Relaxed point defects in Th3Ni3Sb4 (I-43d)

Each is one defect in a periodic cell, named by the atoms that it adds and removes. Nearby atoms may have rearranged, and its site needn't be the most stable one. Unless it was free, the lattice is the bulk crystal's, which may come from another functional.

Ni in place of one Th atom (Ni19Sb24Th17, charge +2, atomic moments summing to 1.7 μB), loosely relaxed in r2SCAN:
60
Lattice="0 0 -9.6166 0 9.6166 0 14.4249 4.8083 -4.8083" pbc="T T T"
Sb 13.663 8.837 -13.674
Th 14.417 11.994 -13.227
Sb 11.25 12.773 -12.79
Th 8.42 4.805 -12.021
Ni 13.22 4.804 -12.032
Th 10.8 9.603 -12.013
Sb 11.257 6.439 -11.259
Sb 7.981 7.969 -11.264
Th 4.83 7.179 -10.829
Th 14.415 7.197 -10.835
Ni 9.643 12.012 -10.815
Sb 5.562 4.001 -10.366
Sb 13.668 10.364 -10.393
Sb 4.083 10.233 -10.147
Th 2.389 3.601 -9.587
Ni 7.236 5.996 -9.623
Ni 12.049 8.398 -9.621
Ni 2.352 8.459 -9.556
Th 7.244 10.792 -9.596
Th 12.044 13.209 -9.627
Sb 0.683 0.727 -8.92
Sb 8.866 4.029 -8.866
Sb 10.398 10.373 -8.84
Ni 4.768 2.365 -8.376
Th 9.625 7.204 -8.421
Sb 12.8 6.428 -7.986
Sb 6.447 7.933 -7.956
Sb 3.188 6.531 -7.94
Ni 2.766 10.406 -7.529
Ni 1.232 4.783 -7.211
Th 6.036 4.778 -7.212
Ni 10.829 4.803 -7.228
Ni 8.386 9.596 -7.211
Th 13.205 9.605 -7.224
Sb 3.185 3.114 -6.454
Sb 6.445 11.236 -6.426
Sb 12.794 12.785 -6.444
Ni 4.841 7.141 -6.036
Th 9.621 12.03 -6.014
Sb 0.822 8.86 -5.656
Sb 8.851 5.57 -5.581
Sb 10.378 8.857 -5.582
Ni 2.385 1.169 -4.865
Ni 7.244 3.614 -4.804
Th 2.418 6.023 -4.833
Th 11.992 6.019 -4.82
Th 7.202 8.428 -4.82
Ni 12.043 10.808 -4.812
Sb 4.049 8.889 -4.147
Sb 5.58 5.575 -4.04
Th 4.85 2.371 -3.625
Ni 0.029 7.18 -3.592
Ni 9.641 7.208 -3.614
Sb 1.699 3.137 -3.165
Sb 7.977 11.252 -3.152
Th 1.219 9.586 -2.453
Ni 3.634 4.782 -2.399
Ni 5.993 9.618 -2.376
Sb 1.683 6.442 -1.642
Ni 0.03 2.4 -1.227

Ni in place of one Th atom (Ni19Sb24Th17, charge +4, atomic moments summing to 1.7 μB), relaxed in r2SCAN:
60
Lattice="0 0 -9.6166 0 9.6166 0 14.4249 4.8083 -4.8083" pbc="T T T"
Sb 13.663 8.833 -13.676
Th 14.411 11.992 -13.232
Sb 11.255 12.773 -12.785
Th 8.416 4.792 -12.019
Ni 13.223 4.811 -12.035
Th 10.808 9.61 -12.011
Sb 11.252 6.44 -11.253
Sb 7.988 7.965 -11.25
Th 4.841 7.174 -10.825
Th 14.394 7.211 -10.843
Ni 9.637 12.013 -10.812
Sb 5.563 4.008 -10.356
Sb 13.67 10.374 -10.396
Sb 4.084 10.231 -10.142
Th 2.393 3.596 -9.586
Ni 7.229 5.993 -9.617
Ni 12.05 8.41 -9.621
Ni 2.355 8.464 -9.553
Th 7.247 10.786 -9.626
Th 12.045 13.212 -9.626
Sb 0.68 0.717 -8.932
Sb 8.869 4.034 -8.865
Sb 10.384 10.368 -8.83
Ni 4.777 2.345 -8.37
Th 9.639 7.204 -8.416
Sb 12.805 6.436 -7.982
Sb 3.19 6.531 -7.941
Sb 6.47 7.908 -7.941
Ni 2.714 10.313 -7.461
Ni 1.251 4.797 -7.206
Th 6.02 4.795 -7.213
Ni 10.823 4.813 -7.224
Ni 8.349 9.606 -7.202
Th 13.214 9.619 -7.22
Sb 3.178 3.074 -6.474
Sb 6.472 11.283 -6.472
Sb 12.797 12.798 -6.452
Ni 4.833 7.155 -6.041
Th 9.65 12.018 -6.008
Sb 0.834 8.877 -5.685
Sb 8.847 5.558 -5.568
Sb 10.366 8.855 -5.58
Ni 2.372 1.191 -4.858
Ni 7.228 3.585 -4.818
Th 2.409 6.025 -4.843
Th 11.991 6.017 -4.818
Th 7.22 8.4 -4.785
Ni 12.049 10.805 -4.815
Sb 4.101 8.955 -4.266
Sb 5.574 5.556 -4.047
Th 4.827 2.4 -3.558
Ni 0.044 7.185 -3.594
Ni 9.632 7.191 -3.61
Sb 1.683 3.152 -3.158
Sb 7.971 11.235 -3.164
Th 1.234 9.597 -2.468
Ni 3.628 4.789 -2.384
Ni 5.971 9.602 -2.375
Sb 1.701 6.454 -1.647
Ni 0.038 2.388 -1.22

Ni in place of one Th atom (Ni19Sb24Th17, charge -2, atomic moments summing to 1.7 μB), loosely relaxed in r2SCAN:
60
Lattice="0 0 -9.6166 0 9.6166 0 14.4249 4.8083 -4.8083" pbc="T T T"
Sb 13.653 8.821 -13.653
Sb 11.255 12.769 -12.775
Th 8.41 4.79 -12.013
Ni 13.222 4.793 -12.011
Th 10.806 9.592 -12.008
Sb 7.982 7.958 -11.254
Sb 11.257 6.417 -11.237
Th 4.81 7.213 -10.807
Ni 9.638 11.99 -10.803
Sb 5.594 4.025 -10.393
Sb 13.657 10.356 -10.379
Sb 4.017 10.333 -10.338
Th 2.431 3.589 -9.588
Ni 7.255 5.987 -9.616
Ni 2.361 8.445 -9.619
Ni 12.035 8.391 -9.609
Th 7.201 10.782 -9.575
Th 12.035 13.195 -9.602
Sb 0.689 0.704 -8.897
Sb 8.85 4.014 -8.845
Sb 10.388 10.365 -8.83
Ni 4.949 2.442 -8.414
Th 0.031 7.168 -8.382
Th 9.606 7.191 -8.415
Ni 2.949 1.118 -7.965
Sb 12.799 6.425 -7.979
Sb 3.197 6.519 -7.953
Sb 6.415 7.972 -7.996
Ni 1.221 4.783 -7.199
Th 6.001 4.8 -7.206
Ni 10.82 4.797 -7.205
Ni 8.407 9.594 -7.202
Th 13.217 9.601 -7.207
Sb 3.187 3.111 -6.417
Sb 6.435 11.22 -6.395
Sb 12.79 12.777 -6.422
Th 0.022 2.372 -6.006
Ni 4.881 7.097 -6.019
Th 9.616 12.019 -5.999
Sb 8.84 5.572 -5.575
Sb 0.783 8.795 -5.598
Sb 10.382 8.838 -5.572
Ni 2.339 1.182 -4.791
Ni 7.256 3.594 -4.789
Th 2.422 6.038 -4.825
Th 12.003 6.006 -4.806
Th 7.176 8.403 -4.824
Ni 12.039 10.799 -4.793
Sb 4.028 8.861 -4.136
Sb 5.577 5.548 -4.021
Th 4.805 2.358 -3.598
Ni 0.003 7.186 -3.59
Ni 9.641 7.192 -3.599
Sb 1.634 3.165 -3.168
Sb 7.993 11.233 -3.155
Ni 3.603 4.791 -2.401
Th 1.23 9.586 -2.449
Ni 6.018 9.586 -2.417
Sb 1.64 6.424 -1.621
Ni 0.007 2.393 -1.198

Ni in place of one Th atom (Ni19Sb24Th17, charge -4), relaxed in r2SCAN:
60
Lattice="0 0 -9.6166 0 9.6166 0 14.4249 4.8083 -4.8083" pbc="T T T"
Sb 13.629 8.84 -13.687
Sb 11.236 12.774 -12.808
Th 8.389 4.798 -12.051
Ni 13.207 4.781 -12.041
Th 10.797 9.593 -12.047
Sb 11.247 6.418 -11.271
Sb 7.969 7.967 -11.289
Th 4.775 7.229 -10.806
Ni 9.621 11.996 -10.846
Sb 5.592 4.04 -10.422
Sb 13.637 10.356 -10.417
Sb 4.018 10.362 -10.297
Ni 2.322 8.408 -9.757
Th 7.173 10.795 -9.651
Th 2.423 3.576 -9.604
Ni 7.249 6.001 -9.636
Ni 12.014 8.39 -9.649
Th 12.019 13.193 -9.634
Sb 0.767 0.772 -8.859
Sb 8.834 4.021 -8.876
Sb 10.364 10.366 -8.874
Ni 4.883 2.483 -8.443
Th 0.033 7.216 -8.425
Th 9.59 7.196 -8.447
Ni 14.391 11.975 -8.43
Sb 12.773 6.424 -8.013
Sb 3.165 6.532 -7.976
Sb 6.405 7.994 -8.031
Ni 1.179 4.796 -7.261
Th 5.943 4.837 -7.24
Ni 10.804 4.795 -7.235
Ni 8.413 9.591 -7.243
Th 13.2 9.6 -7.242
Sb 3.186 3.084 -6.506
Sb 6.535 11.302 -6.529
Sb 12.778 12.776 -6.462
Th 0.033 2.359 -6.052
Ni 4.882 7.133 -6.036
Ni 14.385 7.205 -6.03
Th 9.628 12.029 -6.024
Ni 4.391 10.463 -5.803
Sb 8.83 5.589 -5.605
Sb 0.764 8.779 -5.601
Sb 10.362 8.832 -5.601
Th 2.419 5.95 -4.866
Th 7.131 8.431 -4.854
Ni 7.263 3.609 -4.829
Th 12.027 5.998 -4.826
Ni 12.012 10.809 -4.831
Ni 2.222 1.186 -4.74
Sb 3.971 8.759 -4.07
Sb 5.575 5.55 -4.039
Th 4.761 2.352 -3.643
Ni 9.628 7.196 -3.627
Sb 1.6 3.164 -3.18
Sb 7.967 11.237 -3.204
Ni 3.589 4.799 -2.41
Th 1.194 9.593 -2.413
Ni 5.983 9.585 -2.401
Sb 1.611 6.4 -1.659

Ni in place of one Th atom (Ni19Sb24Th17, charge +3, atomic moments summing to 1 μB), relaxed in r2SCAN:
60
Lattice="0 0 -9.6166 0 9.6166 0 14.4249 4.8083 -4.8083" pbc="T T T"
Sb 13.664 8.831 -13.676
Th 14.411 11.986 -13.219
Sb 11.254 12.774 -12.784
Th 8.42 4.799 -12.022
Ni 13.222 4.813 -12.032
Th 10.806 9.609 -12.009
Sb 11.251 6.443 -11.252
Sb 7.989 7.969 -11.256
Th 4.834 7.177 -10.837
Th 14.402 7.203 -10.832
Ni 9.641 12.014 -10.812
Sb 5.561 4.011 -10.366
Sb 13.667 10.365 -10.387
Sb 4.084 10.234 -10.152
Th 2.395 3.596 -9.588
Ni 7.233 5.996 -9.62
Ni 12.051 8.404 -9.616
Ni 2.356 8.464 -9.553
Th 7.25 10.792 -9.614
Th 12.046 13.209 -9.619
Sb 0.678 0.706 -8.931
Sb 8.869 4.036 -8.868
Sb 10.388 10.37 -8.832
Ni 4.772 2.361 -8.381
Th 9.633 7.202 -8.414
Sb 12.802 6.436 -7.979
Sb 6.457 7.92 -7.953
Sb 3.189 6.529 -7.942
Ni 2.763 10.38 -7.54
Ni 1.24 4.782 -7.206
Th 6.031 4.787 -7.218
Ni 10.829 4.809 -7.225
Ni 8.366 9.595 -7.205
Th 13.205 9.613 -7.217
Sb 3.18 3.092 -6.468
Sb 6.455 11.261 -6.45
Sb 12.794 12.788 -6.442
Ni 4.841 7.15 -6.042
Th 9.634 12.028 -6.012
Sb 0.819 8.855 -5.661
Sb 8.848 5.567 -5.574
Sb 10.367 8.863 -5.576
Ni 2.375 1.17 -4.865
Ni 7.236 3.604 -4.812
Th 2.412 6.031 -4.837
Th 11.993 6.019 -4.816
Th 7.207 8.418 -4.803
Ni 12.045 10.807 -4.811
Sb 4.069 8.908 -4.188
Sb 5.577 5.564 -4.045
Th 4.835 2.382 -3.604
Ni 0.034 7.183 -3.584
Ni 9.638 7.205 -3.612
Sb 1.69 3.147 -3.164
Sb 7.974 11.248 -3.158
Th 1.227 9.588 -2.468
Ni 3.628 4.788 -2.393
Ni 5.991 9.617 -2.378
Sb 1.689 6.441 -1.639
Ni 0.041 2.385 -1.215

Ni in place of one Th atom (Ni19Sb24Th17, charge +1, atomic moments summing to 2.5 μB), loosely relaxed in r2SCAN:
60
Lattice="0 0 -9.6166 0 9.6166 0 14.4249 4.8083 -4.8083" pbc="T T T"
Sb 13.659 8.84 -13.675
Th 14.42 11.991 -13.215
Sb 11.251 12.774 -12.786
Th 8.418 4.799 -12.015
Ni 13.219 4.802 -12.027
Th 10.804 9.598 -12.015
Sb 11.257 6.432 -11.254
Sb 7.981 7.964 -11.256
Th 4.834 7.199 -10.805
Th 14.421 7.199 -10.84
Ni 9.644 12.004 -10.811
Sb 5.566 4.002 -10.361
Sb 13.669 10.368 -10.394
Sb 4.038 10.293 -10.223
Th 2.399 3.589 -9.593
Ni 7.241 5.98 -9.618
Ni 12.048 8.399 -9.621
Ni 2.365 8.466 -9.562
Th 7.226 10.778 -9.585
Th 12.045 13.2 -9.617
Sb 0.675 0.726 -8.92
Sb 8.869 4.019 -8.858
Sb 10.395 10.368 -8.842
Ni 4.781 2.369 -8.38
Th 9.618 7.193 -8.416
Sb 12.804 6.432 -7.987
Sb 6.438 7.953 -7.983
Sb 3.183 6.524 -7.94
Ni 2.778 10.433 -7.566
Ni 1.235 4.778 -7.217
Th 6.045 4.788 -7.207
Ni 10.834 4.803 -7.221
Ni 8.402 9.595 -7.205
Th 13.203 9.61 -7.225
Sb 3.194 3.115 -6.45
Sb 6.444 11.233 -6.425
Sb 12.799 12.786 -6.438
Ni 4.851 7.131 -6.035
Th 9.625 12.028 -6.013
Sb 0.817 8.847 -5.651
Sb 8.847 5.568 -5.579
Sb 10.381 8.851 -5.581
Ni 2.375 1.172 -4.87
Ni 7.248 3.601 -4.793
Th 2.419 6.023 -4.831
Th 11.99 6.024 -4.819
Th 7.207 8.415 -4.822
Ni 12.041 10.809 -4.807
Sb 4.049 8.892 -4.161
Sb 5.579 5.566 -4.032
Th 4.838 2.361 -3.6
Ni 0.028 7.183 -3.589
Ni 9.638 7.201 -3.609
Sb 1.681 3.158 -3.179
Sb 7.983 11.243 -3.147
Th 1.225 9.596 -2.455
Ni 3.629 4.789 -2.393
Ni 5.995 9.605 -2.388
Sb 1.685 6.447 -1.637
Ni 0.026 2.408 -1.23

Ni in place of one Th atom (Ni19Sb24Th17, charge +5, atomic moments summing to 0.7 μB), relaxed in r2SCAN:
60
Lattice="0 0 -9.6166 0 9.6166 0 14.4249 4.8083 -4.8083" pbc="T T T"
Sb 13.663 8.824 -13.67
Th 14.412 11.973 -13.234
Sb 11.26 12.77 -12.777
Th 8.416 4.786 -12.02
Ni 13.226 4.82 -12.04
Th 10.806 9.609 -12.009
Sb 11.252 6.442 -11.246
Sb 7.988 7.958 -11.25
Th 4.854 7.17 -10.804
Th 14.396 7.214 -10.814
Ni 9.637 12.018 -10.809
Sb 5.569 4 -10.358
Sb 13.67 10.382 -10.384
Sb 4.071 10.244 -10.156
Th 2.406 3.627 -9.592
Ni 7.228 5.988 -9.608
Ni 12.048 8.407 -9.622
Ni 2.366 8.469 -9.565
Th 7.244 10.768 -9.621
Th 12.046 13.216 -9.621
Sb 0.682 0.68 -8.935
Sb 8.881 4.034 -8.868
Sb 10.39 10.367 -8.824
Ni 4.766 2.334 -8.374
Th 9.623 7.206 -8.409
Sb 12.808 6.435 -7.978
Sb 3.18 6.528 -7.947
Sb 6.454 7.929 -7.946
Ni 2.691 10.297 -7.463
Ni 1.248 4.784 -7.2
Th 6.024 4.809 -7.219
Ni 10.824 4.816 -7.216
Ni 8.348 9.611 -7.191
Th 13.222 9.614 -7.214
Sb 3.17 3.05 -6.491
Sb 6.478 11.292 -6.486
Sb 12.801 12.803 -6.446
Ni 4.814 7.16 -6.047
Th 9.652 12.016 -5.999
Sb 0.848 8.874 -5.71
Sb 8.838 5.558 -5.569
Sb 10.375 8.853 -5.582
Ni 2.366 1.188 -4.85
Th 2.406 6.018 -4.858
Ni 7.217 3.576 -4.824
Th 11.972 6.021 -4.807
Th 7.228 8.39 -4.79
Ni 12.051 10.802 -4.811
Sb 4.119 8.982 -4.296
Sb 5.568 5.562 -4.05
Th 4.827 2.414 -3.566
Ni 0.041 7.185 -3.592
Ni 9.63 7.184 -3.604
Sb 1.681 3.161 -3.15
Sb 7.966 11.231 -3.159
Th 1.248 9.61 -2.485
Ni 3.634 4.808 -2.383
Ni 5.968 9.605 -2.372
Sb 1.712 6.478 -1.661
Ni 0.046 2.369 -1.204

Ni in place of one Th atom (Ni19Sb24Th17, charge -1, atomic moments summing to 2.5 μB), loosely relaxed in r2SCAN:
60
Lattice="0 0 -9.6166 0 9.6166 0 14.4249 4.8083 -4.8083" pbc="T T T"
Sb 13.652 8.827 -13.66
Sb 11.254 12.769 -12.78
Th 8.413 4.793 -12.017
Ni 13.224 4.795 -12.022
Th 10.803 9.596 -12.012
Sb 7.983 7.958 -11.251
Sb 11.26 6.424 -11.243
Th 4.821 7.22 -10.797
Ni 9.642 11.991 -10.806
Sb 5.585 4.018 -10.381
Sb 13.656 10.363 -10.386
Sb 4.007 10.339 -10.308
Th 2.424 3.593 -9.591
Ni 7.25 5.981 -9.616
Ni 2.374 8.444 -9.598
Ni 12.039 8.394 -9.614
Th 7.206 10.777 -9.579
Th 12.036 13.194 -9.61
Sb 0.69 0.715 -8.909
Sb 8.855 4.012 -8.848
Sb 10.39 10.365 -8.836
Ni 4.858 2.417 -8.404
Th 0.023 7.169 -8.392
Th 9.607 7.189 -8.415
Sb 12.797 6.429 -7.983
Sb 6.422 7.968 -7.991
Sb 3.191 6.531 -7.941
Ni 2.915 10.587 -7.805
Ni 1.23 4.782 -7.202
Th 6.009 4.802 -7.207
Ni 10.824 4.797 -7.209
Ni 8.401 9.595 -7.203
Th 13.211 9.606 -7.217
Sb 3.192 3.114 -6.428
Sb 6.436 11.229 -6.412
Sb 12.795 12.779 -6.428
Th 0.018 2.382 -6.019
Ni 4.883 7.109 -6.012
Th 9.617 12.019 -6.004
Sb 8.84 5.576 -5.58
Sb 0.797 8.816 -5.614
Sb 10.385 8.835 -5.58
Ni 2.357 1.181 -4.834
Ni 7.256 3.599 -4.792
Th 2.421 6.024 -4.825
Th 11.995 6.008 -4.808
Th 7.187 8.407 -4.819
Ni 12.039 10.801 -4.799
Sb 4.027 8.873 -4.151
Sb 5.58 5.55 -4.017
Th 4.821 2.357 -3.592
Ni 0.01 7.189 -3.596
Ni 9.639 7.193 -3.602
Sb 1.649 3.165 -3.175
Sb 7.989 11.24 -3.154
Ni 3.609 4.789 -2.392
Th 1.228 9.597 -2.447
Ni 6.008 9.599 -2.401
Sb 1.66 6.437 -1.636
Ni 0.016 2.395 -1.208

Ni in place of one Th atom (Ni19Sb24Th17, charge -3, atomic moments summing to 0.9 μB), loosely relaxed in r2SCAN:
60
Lattice="0 0 -9.6166 0 9.6166 0 14.4249 4.8083 -4.8083" pbc="T T T"
Sb 13.628 8.84 -13.681
Sb 11.239 12.77 -12.8
Th 8.39 4.791 -12.039
Ni 13.212 4.786 -12.035
Th 10.798 9.592 -12.039
Sb 11.245 6.42 -11.268
Sb 7.96 7.961 -11.289
Th 4.784 7.229 -10.802
Ni 9.618 11.993 -10.835
Sb 5.572 4.02 -10.392
Sb 13.64 10.364 -10.419
Sb 4.025 10.359 -10.306
Ni 2.332 8.415 -9.757
Th 7.176 10.778 -9.652
Th 2.407 3.573 -9.6
Ni 7.236 5.989 -9.634
Ni 12.02 8.394 -9.646
Th 12.02 13.196 -9.631
Sb 0.774 0.776 -8.852
Sb 8.83 4.016 -8.866
Sb 10.369 10.366 -8.864
Ni 4.854 2.417 -8.377
Th 0.034 7.221 -8.426
Th 9.594 7.192 -8.444
Ni 14.404 11.981 -8.43
Sb 12.774 6.428 -8.009
Sb 3.17 6.548 -7.972
Sb 6.408 7.991 -8.024
Ni 1.183 4.802 -7.26
Th 5.94 4.842 -7.229
Ni 10.804 4.795 -7.232
Ni 8.409 9.594 -7.231
Th 13.205 9.603 -7.24
Sb 3.159 3.119 -6.492
Sb 6.54 11.299 -6.513
Sb 12.781 12.774 -6.46
Th 0.025 2.361 -6.048
Ni 4.882 7.133 -6.031
Ni 14.394 7.204 -6.029
Ni 4.303 10.445 -6.024
Th 9.642 12.028 -6.014
Sb 8.83 5.578 -5.601
Sb 0.767 8.787 -5.598
Sb 10.371 8.827 -5.598
Th 2.416 5.97 -4.865
Th 7.165 8.4 -4.85
Ni 2.246 1.203 -4.767
Ni 7.243 3.599 -4.825
Th 12.029 5.996 -4.823
Ni 12.017 10.808 -4.827
Sb 3.991 8.811 -4.128
Sb 5.576 5.552 -4.03
Th 4.763 2.367 -3.633
Ni 9.619 7.19 -3.622
Sb 1.608 3.168 -3.177
Sb 7.97 11.235 -3.202
Ni 3.6 4.798 -2.408
Th 1.19 9.597 -2.408
Ni 5.979 9.592 -2.431
Sb 1.624 6.408 -1.66

Ni in place of one Sb atom (Ni19Sb23Th18, charge -1, atomic moments summing to 1.4 μB), relaxed in r2SCAN:
60
Lattice="0 0 -9.6166 0 9.6166 0 14.4249 4.8083 -4.8083" pbc="T T T"
Sb 13.68 8.862 -13.65
Sb 11.243 12.789 -12.774
Th 8.409 4.813 -12.023
Ni 13.219 4.829 -11.986
Th 10.811 9.623 -12.018
Sb 11.225 6.449 -11.239
Sb 7.982 7.988 -11.247
Th 4.814 7.207 -10.824
Th 14.383 7.194 -10.848
Ni 9.616 12.021 -10.805
Sb 5.57 4.023 -10.388
Sb 4.001 10.383 -10.375
Sb 13.652 10.403 -10.408
Th 2.36 3.567 -9.662
Ni 7.223 6.005 -9.611
Ni 2.442 8.409 -9.601
Ni 12.027 8.435 -9.625
Th 7.204 10.809 -9.606
Th 12.025 13.233 -9.603
Ni 0.661 0.643 -8.982
Sb 8.839 4.037 -8.834
Sb 10.38 10.396 -8.836
Ni 4.813 2.379 -8.423
Th 9.619 7.215 -8.403
Th 0.041 7.344 -8.408
Sb 3.177 6.406 -7.989
Sb 12.788 6.466 -7.986
Sb 6.427 7.972 -7.974
Ni 1.197 4.811 -7.212
Th 5.997 4.792 -7.215
Ni 10.838 4.812 -7.206
Th 3.554 9.564 -7.239
Ni 8.407 9.614 -7.205
Th 13.234 9.631 -7.219
Sb 3.131 3.132 -6.487
Sb 6.433 11.238 -6.437
Sb 12.797 12.8 -6.423
Ni 4.815 7.206 -6.008
Th 9.626 12.03 -5.995
Sb 8.881 5.595 -5.57
Sb 10.403 8.846 -5.573
Sb 0.774 8.881 -5.572
Ni 2.412 1.196 -4.819
Ni 7.231 3.613 -4.818
Th 2.396 6.005 -4.808
Th 12.151 6.017 -4.763
Th 7.214 8.416 -4.806
Ni 12.039 10.839 -4.805
Sb 5.575 5.571 -4.047
Sb 4.015 8.843 -4.041
Th 4.801 2.392 -3.62
Ni 0.004 7.206 -3.586
Ni 9.634 7.224 -3.597
Sb 1.627 3.168 -3.211
Sb 7.976 11.253 -3.171
Ni 3.616 4.788 -2.417
Ni 6.003 9.615 -2.407
Th 1.186 9.648 -2.28
Sb 1.656 6.433 -1.634
Ni 0.019 2.433 -1.2

Ni in place of one Sb atom (Ni19Sb23Th18, charge -3, atomic moments summing to 1.2 μB), loosely relaxed in r2SCAN:
60
Lattice="0 0 -9.6166 0 9.6166 0 14.4249 4.8083 -4.8083" pbc="T T T"
Sb 13.668 8.89 -13.665
Sb 11.236 12.786 -12.771
Th 8.418 4.812 -12.025
Ni 13.214 4.789 -11.963
Th 10.828 9.615 -12.027
Sb 7.985 7.989 -11.252
Sb 11.241 6.443 -11.245
Th 4.811 7.196 -10.837
Ni 9.608 12.013 -10.804
Sb 5.565 4.019 -10.385
Sb 4.008 10.371 -10.372
Sb 13.654 10.394 -10.417
Th 2.326 3.487 -9.613
Ni 7.23 6.007 -9.614
Ni 2.464 8.374 -9.63
Ni 12.028 8.427 -9.638
Th 7.197 10.808 -9.603
Th 12.029 13.224 -9.598
Ni 0.757 0.707 -8.936
Sb 8.833 4.037 -8.841
Sb 10.373 10.385 -8.846
Ni 4.831 2.386 -8.41
Th 9.621 7.213 -8.404
Th 0.052 7.387 -8.424
Sb 3.189 6.406 -7.988
Sb 12.792 6.465 -8.002
Sb 6.411 7.983 -7.981
Th 3.423 9.615 -7.262
Ni 1.206 4.827 -7.214
Th 5.993 4.798 -7.211
Ni 10.831 4.824 -7.215
Ni 8.401 9.616 -7.206
Th 13.22 9.638 -7.225
Sb 3.16 3.163 -6.453
Sb 6.422 11.233 -6.427
Sb 12.767 12.784 -6.437
Th 0.02 2.358 -6.149
Ni 4.821 7.21 -6.01
Ni 14.421 7.267 -6.018
Th 9.62 12.038 -6.005
Sb 8.896 5.601 -5.563
Sb 10.403 8.844 -5.579
Sb 0.763 8.876 -5.539
Ni 2.415 1.207 -4.79
Ni 7.233 3.617 -4.812
Th 2.393 6.016 -4.806
Th 12.244 5.991 -4.752
Th 7.215 8.41 -4.812
Ni 12.013 10.85 -4.804
Sb 5.576 5.575 -4.043
Sb 4.012 8.843 -4.045
Th 4.787 2.394 -3.617
Ni 0.008 7.198 -3.574
Ni 9.634 7.227 -3.599
Sb 1.61 3.18 -3.206
Sb 7.975 11.251 -3.171
Ni 3.616 4.783 -2.419
Ni 6.007 9.612 -2.411
Th 1.148 9.646 -2.221
Sb 1.65 6.406 -1.626

Ni in place of one Sb atom (Ni19Sb23Th18, charge -2, atomic moments summing to 0.7 μB), relaxed in r2SCAN:
60
Lattice="0 0 -9.6166 0 9.6166 0 14.4249 4.8083 -4.8083" pbc="T T T"
Sb 13.669 8.884 -13.664
Sb 11.242 12.801 -12.77
Th 8.414 4.812 -12.025
Ni 13.226 4.818 -11.975
Th 10.824 9.624 -12.024
Sb 11.226 6.446 -11.236
Sb 7.981 7.991 -11.25
Th 14.394 7.181 -10.895
Th 4.814 7.198 -10.839
Ni 9.612 12.019 -10.804
Sb 5.562 4.019 -10.387
Sb 4.004 10.374 -10.374
Sb 13.651 10.396 -10.408
Th 2.338 3.546 -9.661
Ni 7.225 6.005 -9.615
Ni 2.461 8.381 -9.608
Ni 12.026 8.433 -9.627
Th 7.202 10.811 -9.603
Th 12.032 13.231 -9.597
Ni 0.707 0.636 -9.002
Sb 8.842 4.043 -8.839
Sb 10.379 10.396 -8.839
Ni 4.809 2.373 -8.423
Th 9.618 7.218 -8.398
Th 0.055 7.358 -8.391
Sb 3.188 6.39 -7.989
Sb 12.798 6.47 -7.989
Sb 6.42 7.973 -7.978
Ni 1.195 4.807 -7.215
Th 6.001 4.787 -7.219
Ni 10.841 4.822 -7.207
Th 3.495 9.559 -7.248
Ni 8.403 9.618 -7.206
Th 13.224 9.641 -7.216
Sb 3.13 3.13 -6.485
Sb 6.423 11.234 -6.432
Sb 12.796 12.813 -6.41
Ni 4.819 7.198 -6.008
Th 9.622 12.042 -6.001
Sb 8.89 5.602 -5.564
Sb 10.4 8.856 -5.571
Sb 0.762 8.877 -5.546
Ni 2.408 1.193 -4.813
Ni 7.232 3.614 -4.817
Th 2.389 6.012 -4.809
Th 7.216 8.414 -4.81
Ni 12.026 10.861 -4.805
Th 12.203 6.029 -4.745
Sb 5.578 5.568 -4.046
Sb 4.016 8.838 -4.048
Th 4.792 2.39 -3.626
Ni 0.004 7.204 -3.566
Ni 9.629 7.23 -3.595
Sb 1.613 3.175 -3.216
Sb 7.977 11.254 -3.171
Ni 3.615 4.784 -2.424
Ni 6.005 9.616 -2.411
Th 1.183 9.649 -2.252
Sb 1.653 6.42 -1.626
Ni 0.017 2.448 -1.199

Sb in place of one Th atom (Ni18Sb25Th17, charge +1), loosely relaxed in r2SCAN:
60
Lattice="0 0 -9.6166 0 9.6166 0 14.4249 4.8083 -4.8083" pbc="T T T"
Sb 13.642 8.849 -13.671
Th 14.418 12.021 -13.205
Sb 11.24 12.789 -12.787
Th 8.407 4.812 -12.029
Ni 13.226 4.804 -12.011
Th 10.808 9.61 -12.019
Sb 11.253 6.431 -11.26
Sb 7.977 7.986 -11.254
Th 4.83 7.196 -10.768
Th 14.418 7.207 -10.845
Ni 9.61 12.013 -10.819
Sb 5.566 4.002 -10.376
Sb 4.037 10.347 -10.425
Sb 13.646 10.387 -10.39
Th 2.382 3.554 -9.61
Ni 7.227 5.977 -9.628
Ni 12.032 8.413 -9.628
Th 7.207 10.81 -9.611
Th 12.013 13.212 -9.609
Ni 2.458 8.455 -9.429
Sb 0.735 0.786 -8.854
Sb 8.833 4.038 -8.858
Sb 10.369 10.38 -8.842
Ni 4.777 2.229 -8.371
Th 9.632 7.204 -8.429
Sb 12.795 6.436 -8
Sb 6.481 7.95 -8.002
Sb 3.175 6.437 -7.93
Ni 1.19 4.815 -7.225
Th 5.966 4.798 -7.211
Ni 10.807 4.815 -7.215
Sb 3.729 9.635 -7.184
Ni 8.391 9.614 -7.216
Th 13.205 9.619 -7.219
Sb 3.161 3.186 -6.477
Sb 6.481 11.268 -6.409
Sb 12.791 12.792 -6.439
Ni 4.792 7.382 -6.044
Th 9.64 12.036 -6.012
Sb 8.841 5.587 -5.584
Sb 0.74 8.827 -5.559
Sb 10.376 8.852 -5.589
Ni 2.449 1.152 -4.982
Ni 7.238 3.651 -4.802
Th 2.383 6.046 -4.797
Th 12.018 6.016 -4.824
Th 7.21 8.429 -4.806
Ni 12.024 10.819 -4.81
Sb 5.551 5.616 -4.051
Sb 4.032 8.875 -3.991
Th 4.823 2.417 -3.647
Ni 0.017 7.197 -3.58
Ni 9.623 7.211 -3.603
Sb 1.65 3.153 -3.205
Sb 7.985 11.252 -3.181
Ni 3.595 4.798 -2.392
Th 1.196 9.612 -2.391
Ni 6.03 9.624 -2.411
Sb 1.65 6.448 -1.596
Ni 0.007 2.41 -1.234
